Relaxed surfaces of NbVPt4 (Pmmm)

Miller indices refer to the conventional cell with roughly a = 2.8 Å, b = 8.4 Å, c = 3.9 Å. A slab's termination, or an adsorbate's site, needn't be the most stable one. Unless it was free, the lattice is the bulk crystal's, which may come from another functional.

A (101) slab (4 Nb, 16 Pt and 4 V atoms), relaxed in RPBE:
24
Lattice="4.8298 0 0 0 8.5362 0 0 0 21.6284" pbc="T T F"
Nb 2.894 0 7.351
Pt 0.526 1.405 7.351
Pt 2.967 2.923 7.447
Pt 2.967 5.613 7.447
Pt 0.526 7.131 7.351
V 0.553 4.268 7.547
Nb 4.814 0 9.598
Pt 2.405 1.387 9.646
Pt 2.405 7.15 9.646
Pt 4.819 2.909 9.68
V 2.404 4.268 9.667
Pt 4.819 5.627 9.68
Pt 1.638 2.909 11.949
Pt 1.638 5.627 11.949
Nb 1.643 0 12.031
Pt 4.052 1.387 11.983
V 4.053 4.268 11.961
Pt 4.052 7.15 11.983
V 1.075 4.268 14.082
Pt 3.49 2.923 14.182
Pt 3.49 5.613 14.182
Nb 3.563 0 14.278
Pt 1.101 1.405 14.278
Pt 1.101 7.131 14.278

A (101) slab with H added as an adsorbate (1 H, 8 Nb, 32 Pt and 8 V atoms), relaxed in RPBE with the first 24 atoms held:
49
Lattice="-9.6595 0 0 -4.8298 -8.5362 0 0 0 21.6284" pbc="T T F"
Pt -9.133 -7.131 6.101
Pt -4.303 -7.131 6.101
Pt -9.133 -1.405 6.101
Pt -4.303 -1.405 6.101
Nb -6.766 0 6.101
Nb -1.936 0 6.101
Pt -11.522 -5.613 6.197
Pt -6.692 -5.613 6.197
Pt -6.692 -2.923 6.197
Pt -1.862 -2.923 6.197
V -9.107 -4.268 6.297
V -4.277 -4.268 6.297
Nb -4.846 0 8.348
Nb -0.016 0 8.348
Pt -12.084 -7.15 8.396
Pt -7.254 -7.15 8.396
Pt -9.67 -5.627 8.43
Pt -4.84 -5.627 8.43
V -7.256 -4.268 8.417
V -2.426 -4.268 8.417
Pt -9.67 -2.909 8.43
Pt -4.84 -2.909 8.43
Pt -7.254 -1.387 8.396
Pt -2.424 -1.387 8.396
Pt -10.451 -7.146 10.738
Pt -5.613 -7.148 10.736
Pt -12.839 -5.627 10.697
Pt -8.029 -5.627 10.691
V -10.451 -4.268 10.684
V -5.597 -4.268 10.717
Pt -8.029 -2.909 10.691
Pt -3.18 -2.909 10.697
Pt -5.613 -1.388 10.736
Pt -0.791 -1.39 10.738
Nb -8.027 -0.001 10.772
Nb -3.197 0.001 10.772
V -8.584 -4.268 12.825
V -3.9 -4.268 12.798
Pt -6.223 -5.615 12.933
Pt -6.223 -2.922 12.933
Pt -13.438 -7.125 13.011
Pt -8.587 -7.141 13.015
Pt -11.034 -5.64 12.959
Pt -11.034 -2.896 12.959
Pt -8.587 -1.395 13.015
Pt -3.779 -1.412 13.011
Nb -6.139 0 13.028
Nb -1.309 0 13.028
H -10.593 -4.268 14.03

A (101) slab with H added as an adsorbate (1 H, 8 Nb, 32 Pt and 8 V atoms), relaxed in RPBE with the first 24 atoms held:
49
Lattice="-9.6595 0 0 -4.8298 -8.5362 0 0 0 21.6284" pbc="T T F"
Pt -9.133 -7.131 6.101
Pt -4.303 -7.131 6.101
Pt -9.133 -1.405 6.101
Pt -4.303 -1.405 6.101
Nb -6.766 0 6.101
Nb -1.936 0 6.101
Pt -11.522 -5.613 6.197
Pt -6.692 -5.613 6.197
Pt -6.692 -2.923 6.197
Pt -1.862 -2.923 6.197
V -9.107 -4.268 6.297
V -4.277 -4.268 6.297
Nb -4.846 0 8.348
Nb -0.016 0 8.348
Pt -12.084 -7.15 8.396
Pt -7.254 -7.15 8.396
Pt -9.67 -5.627 8.43
Pt -4.84 -5.627 8.43
V -7.256 -4.268 8.417
V -2.426 -4.268 8.417
Pt -9.67 -2.909 8.43
Pt -4.84 -2.909 8.43
Pt -7.254 -1.387 8.396
Pt -2.424 -1.387 8.396
Pt -5.601 -7.154 10.72
Pt -10.437 -7.142 10.728
Pt -8.019 -5.623 10.691
Pt -3.19 -5.623 10.688
V -10.43 -4.259 10.705
V -5.612 -4.269 10.687
Pt -7.989 -2.91 10.719
Pt -3.199 -2.902 10.716
Pt -10.434 -1.389 10.733
Pt -5.595 -1.372 10.724
Nb -12.846 -8.532 10.77
Nb -8.013 -8.535 10.772
V -8.605 -4.285 12.828
V -3.718 -4.295 12.845
Pt -11.005 -5.615 12.933
Pt -6.169 -5.619 12.905
Pt -10.987 -2.931 12.926
Nb -10.937 -8.504 13.022
Nb -6.106 -8.53 13.027
Pt -13.388 -7.116 13.024
Pt -8.562 -7.124 13.013
Pt -6.223 -2.909 12.966
Pt -8.571 -1.378 13.01
Pt -3.701 -1.377 13.082
H -4.725 -2.845 13.891

A (101) slab with H added as an adsorbate (1 H, 8 Nb, 32 Pt and 8 V atoms), relaxed in RPBE with the first 24 atoms held:
49
Lattice="-9.6595 0 0 -4.8298 -8.5362 0 0 0 21.6284" pbc="T T F"
Pt -9.133 -7.131 6.101
Pt -4.303 -7.131 6.101
Pt -9.133 -1.405 6.101
Pt -4.303 -1.405 6.101
Nb -6.766 0 6.101
Nb -1.936 0 6.101
Pt -11.522 -5.613 6.197
Pt -6.692 -5.613 6.197
Pt -6.692 -2.923 6.197
Pt -1.862 -2.923 6.197
V -9.107 -4.268 6.297
V -4.277 -4.268 6.297
Nb -4.846 0 8.348
Nb -0.016 0 8.348
Pt -12.084 -7.15 8.396
Pt -7.254 -7.15 8.396
Pt -9.67 -5.627 8.43
Pt -4.84 -5.627 8.43
V -7.256 -4.268 8.417
V -2.426 -4.268 8.417
Pt -9.67 -2.909 8.43
Pt -4.84 -2.909 8.43
Pt -7.254 -1.387 8.396
Pt -2.424 -1.387 8.396
Pt -10.446 -7.149 10.726
Pt -5.615 -7.149 10.72
Pt -8.026 -5.626 10.687
Pt -3.204 -5.637 10.689
V -10.445 -4.271 10.702
V -5.612 -4.271 10.706
Pt -8.027 -2.906 10.692
Pt -3.183 -2.926 10.684
Pt -0.795 -1.394 10.744
Pt -5.58 -1.388 10.758
Nb -8.025 -0.006 10.769
Nb -3.196 0 10.769
V -8.654 -4.258 12.814
V -3.82 -4.292 12.814
Pt -11.052 -5.617 12.914
Pt -6.211 -5.629 12.927
Pt -6.235 -2.944 12.911
Nb -10.991 -8.51 13.027
Nb -6.13 -8.509 13.02
Pt -13.439 -7.122 13.02
Pt -8.605 -7.129 13.001
Pt -10.999 -2.93 12.978
Pt -8.586 -1.393 13.015
Pt -3.836 -1.439 13.052
H -2.367 -1.619 14.009
